Relaxed structures from a DFT study of interstitial O in amorphous In-Ga-Zn oxide (In:Ga:Zn = 1:1:2)

They can include metastable forms and reference structures, such as a clean host or a free molecule. Learned potentials proposed many of the starting structures, and made any amorphous part.

A periodic cell (Ga18In18O91Zn36, charge -2), relaxed in r2SCAN:
163
Lattice="12.7258 0 0 0 12.7258 0 0 0 12.7258" pbc="T T T"
Zn 6.268 10.137 0.034
O 7.213 11.78 0.035
In 6.515 5.896 0.063
Zn 10.813 7.186 0.123
In 3.498 2.197 0.156
O 9.996 12.144 0.234
O 4.367 4.068 0.283
Ga 0.663 8.781 0.342
O 12.473 0.984 0.36
O 9.904 2.381 0.379
Zn 0.731 5.554 0.623
O 7.524 7.725 0.556
O 12.354 10.294 0.785
O 2.345 8.424 0.864
Ga 8.305 3.079 0.993
O 12.562 7.282 1.08
In 0.97 12.096 1.103
O 6.974 1.801 1.17
O 12.249 4.206 1.267
O 2.211 1.209 1.45
Zn 3.617 9.714 1.524
Zn 8.552 11.54 1.5
Zn 10.803 0.793 1.593
O 2.529 5.505 1.634
O 9.517 9.669 1.566
Zn 0.44 2.498 1.755
Ga 8.773 8.012 1.944
O 5.65 9.778 1.874
O 5.603 5.859 2.01
O 10.136 6.766 1.969
Ga 4.19 4.657 2.159
Zn 10.664 4.805 2.35
O 2.455 11.024 2.388
O 8.878 3.982 2.486
Zn 2.403 7.275 2.467
In 11.189 10.518 2.647
O 4.419 2.786 2.689
Zn 3.173 0.108 2.821
O 5.025 12.697 2.845
Zn 6.062 1.571 2.922
O 11.685 1.907 2.948
In 5.755 7.776 2.861
O 10.02 12.18 2.906
O 0.015 12.033 2.994
Zn 11.935 7.206 3.059
O 3.796 8.35 3.223
Ga 5.873 11.114 3.202
O 7.58 11.688 3.197
O 7.742 7.877 3.441
O 1.446 2.917 3.542
O 11.91 8.98 3.781
O 11.716 5.358 3.935
O 1.214 6.947 4.001
Ga 3.232 2.95 4.092
Ga 8.093 3.782 4.13
O 3.472 4.828 4.061
Zn 0.33 1.061 4.204
In 1.058 4.871 4.219
In 1.223 10.786 4.221
O 7.242 2.15 4.343
Ga 8.938 11.935 4.447
O 2.129 0.078 4.545
Zn 10.674 2.382 4.455
O 5.421 10.36 4.772
O 6.948 4.976 4.853
O 5.571 7.363 5.052
O 9.564 0.878 5.202
O 9.574 3.736 5.217
In 7.658 6.897 5.321
In 4.088 8.863 5.323
Zn 4.398 5.859 5.436
O 9.555 10.417 5.353
O 2.075 9.387 5.479
Zn 10.593 5.384 5.561
O 12.446 10.888 5.672
O 12.16 1.876 5.825
O 3.367 2.301 5.777
O 9.742 7.12 5.784
Ga 1.407 7.638 5.758
In 11.222 9.147 5.834
Ga 7.886 1.351 5.981
Ga 2.998 0.503 6.115
O 7.665 12.226 6.094
O 1.319 4.559 6.238
Zn 5.955 11.181 6.449
Zn 6.452 3.937 6.516
O 3.029 7.081 6.488
O 12.487 7.555 6.532
O 4.619 12.596 6.691
Zn 10.755 0.992 6.816
Zn 0.009 3.314 7.011
O 4.83 4.825 6.995
O 6.58 2.088 7.062
In 2.997 3.786 7.345
O 4.499 9.673 7.271
In 9.009 10.93 7.336
Zn 0.227 11.612 7.337
O 11.107 4.501 7.368
O 7.429 7.34 7.391
O 1.888 12.685 7.458
O 7.962 4.704 7.555
Zn 9.308 7.57 7.697
O 9.188 1.895 7.751
O 11.085 12.145 7.82
Ga 5.35 1.013 7.938
Zn 6.073 8.629 7.878
O 10.262 9.293 7.895
O 7.081 10.248 7.866
Ga 9.463 3.746 7.984
Zn 12.006 6.264 7.956
Zn 3.428 6.721 8.418
In 2.922 10.27 8.377
O 4.01 2.113 8.536
O 1.276 2.861 8.454
O 0.908 10.278 8.611
In 6.707 5.791 8.865
O 5.262 7.289 9.049
O 0.689 6.064 9.144
O 10.468 6.908 9.133
O 6.308 0.121 9.202
Zn 8.055 1.001 9.153
O 3.178 4.916 9.196
In 2.268 1.078 9.273
O 8.835 11.861 9.32
O 2.93 8.415 9.644
Ga 10.652 12.166 9.599
Zn 6.974 11.056 9.667
O 9.366 3.999 9.843
Zn 10.861 8.849 9.798
O 3.374 11.857 9.757
Zn 4.334 3.512 10.022
O 6.084 4.168 10.031
In 1.292 4.283 10.114
O 0.588 0.235 10.196
Ga 9.653 5.758 10.369
Zn 1.328 7.372 10.362
O 10.71 1.028 10.481
O 7.935 6.5 10.526
O 11.31 10.72 10.507
In 0.709 10.829 10.59
Zn 7.686 3.462 10.766
In 4.716 8.443 10.781
O 6.698 9.482 10.848
O 2.792 2.578 10.938
O 7.693 1.51 11.154
O 12.559 3.191 11.174
O 0.393 8.795 11.239
Ga 12.371 1.387 11.262
Zn 8.126 8.249 11.418
O 10.04 8.576 11.626
Ga 3.716 11.732 11.554
O 1.641 5.778 11.654
Zn 9.396 0.87 11.882
O 10.665 5.58 11.851
O 4.856 6.842 12.041
O 4.387 10.116 12.124
O 1.977 11.451 12.145
O 4.673 0.517 12.225
Zn 11.132 3.787 12.344
Ga 6.534 0.701 12.436
Zn 3.371 5.72 12.429
Zn 10.552 10.354 12.403
O 7.756 4.329 12.521

A periodic cell (Ga18In18O91Zn36, charge -2), relaxed in HSE06:
163
Lattice="12.7258 0 0 0 12.7258 0 0 0 12.7258" pbc="T T T"
Zn 6.24 10.162 0.034
In 3.48 2.175 0.112
In 6.526 5.91 0.115
Zn 10.813 7.188 0.118
O 7.205 11.787 0.051
O 9.991 12.146 0.237
O 4.34 4.025 0.309
Ga 0.671 8.789 0.346
O 12.483 0.977 0.361
O 9.898 2.393 0.375
Zn 0.739 5.566 0.625
O 7.543 7.712 0.565
O 12.361 10.299 0.788
O 2.339 8.436 0.893
Ga 8.302 3.082 0.993
O 12.562 7.292 1.073
In 0.981 12.101 1.107
O 6.975 1.804 1.166
O 12.246 4.214 1.257
O 2.224 1.217 1.438
Zn 8.56 11.524 1.504
Zn 10.813 0.778 1.595
O 2.537 5.511 1.623
Zn 3.611 9.706 1.567
O 9.527 9.662 1.572
Zn 0.425 2.507 1.758
O 5.641 9.771 1.882
O 5.578 5.863 2.019
O 10.135 6.772 1.964
Ga 8.777 8.016 1.959
Ga 4.175 4.643 2.164
Zn 10.657 4.813 2.345
O 2.458 11.043 2.393
O 8.866 3.987 2.483
Zn 2.404 7.266 2.479
In 11.2 10.513 2.638
O 4.424 2.799 2.741
Zn 3.188 0.12 2.812
Zn 6.05 1.583 2.915
In 5.752 7.771 2.883
O 10.029 12.161 2.912
O 5.039 12.691 2.853
O 11.684 1.899 2.951
O 0.021 12.024 2.986
Zn 11.922 7.211 3.06
O 3.805 8.334 3.233
Ga 5.881 11.109 3.206
O 7.593 11.65 3.205
O 7.732 7.86 3.441
O 1.437 2.934 3.545
O 11.865 8.979 3.79
O 11.711 5.355 3.932
O 1.198 6.937 4
Ga 3.215 2.975 4.11
Ga 8.087 3.78 4.128
O 3.438 4.846 4.054
Zn 0.338 1.086 4.213
In 1.035 4.873 4.234
In 1.239 10.825 4.224
O 7.246 2.148 4.33
Ga 8.946 11.922 4.447
O 2.137 0.097 4.543
Zn 10.665 2.357 4.463
O 5.411 10.357 4.771
O 6.953 4.973 4.861
O 5.569 7.368 5.062
O 9.547 0.864 5.207
O 9.568 3.725 5.202
In 7.651 6.884 5.323
In 4.085 8.868 5.322
Zn 4.374 5.872 5.429
O 2.08 9.383 5.414
O 9.571 10.431 5.375
Zn 10.577 5.369 5.554
Ga 1.4 7.658 5.738
O 12.483 10.885 5.682
O 12.142 1.875 5.831
O 3.35 2.312 5.781
O 9.722 7.097 5.769
In 11.242 9.179 5.84
Ga 7.864 1.339 5.957
Ga 2.993 0.52 6.12
O 7.658 12.219 6.091
O 1.304 4.55 6.237
Zn 5.943 11.187 6.442
Zn 6.433 3.947 6.536
O 3.016 7.103 6.48
O 12.49 7.581 6.531
O 4.608 12.602 6.691
Zn 10.734 0.988 6.824
O 6.577 2.082 7.044
Zn 12.721 3.31 7.019
O 4.785 4.81 6.966
In 2.972 3.78 7.341
O 4.486 9.659 7.27
In 8.991 10.921 7.333
Zn 0.253 11.623 7.348
O 1.858 0.038 7.449
O 11.093 4.504 7.367
O 7.437 7.335 7.383
O 7.952 4.702 7.565
Zn 9.322 7.567 7.668
O 9.188 1.902 7.765
O 11.106 12.149 7.824
Ga 5.351 1.014 7.931
Zn 6.076 8.617 7.854
O 10.254 9.301 7.883
O 7.072 10.246 7.858
Ga 9.454 3.748 7.989
Zn 12.015 6.271 7.951
Zn 3.466 6.705 8.399
In 2.959 10.216 8.444
O 4.006 2.104 8.524
O 1.27 2.874 8.462
O 0.956 10.297 8.623
In 6.75 5.808 8.89
O 5.288 7.282 9.05
Zn 8.056 0.991 9.15
O 10.47 6.918 9.12
O 6.31 0.119 9.186
O 3.162 4.913 9.179
O 0.662 6.06 9.174
In 2.263 1.088 9.263
O 8.844 11.851 9.302
Ga 10.657 12.158 9.589
O 2.966 8.383 9.66
Zn 6.977 11.05 9.655
O 9.357 4.014 9.841
Zn 10.842 8.857 9.786
O 3.374 11.846 9.754
Zn 4.338 3.52 9.977
O 6.092 4.167 9.994
In 1.288 4.286 10.11
O 0.611 0.239 10.211
Ga 9.672 5.767 10.357
Zn 1.343 7.361 10.378
O 10.724 1.006 10.488
O 7.963 6.511 10.519
O 11.324 10.72 10.498
In 0.713 10.838 10.593
Zn 7.677 3.474 10.777
In 4.747 8.415 10.792
O 2.799 2.573 10.915
O 6.7 9.48 10.854
O 7.69 1.511 11.154
O 12.571 3.179 11.17
O 0.435 8.812 11.246
Ga 12.379 1.38 11.265
Zn 8.131 8.248 11.431
Ga 3.712 11.722 11.548
O 10.045 8.589 11.622
O 1.659 5.76 11.653
O 10.662 5.583 11.847
Zn 9.404 0.884 11.884
O 4.88 6.809 12.03
O 4.384 10.104 12.094
O 1.976 11.461 12.146
O 4.675 0.508 12.216
Zn 11.145 3.791 12.331
Ga 6.535 0.704 12.438
Zn 3.387 5.696 12.436
Zn 10.569 10.363 12.399
O 7.72 4.329 12.535
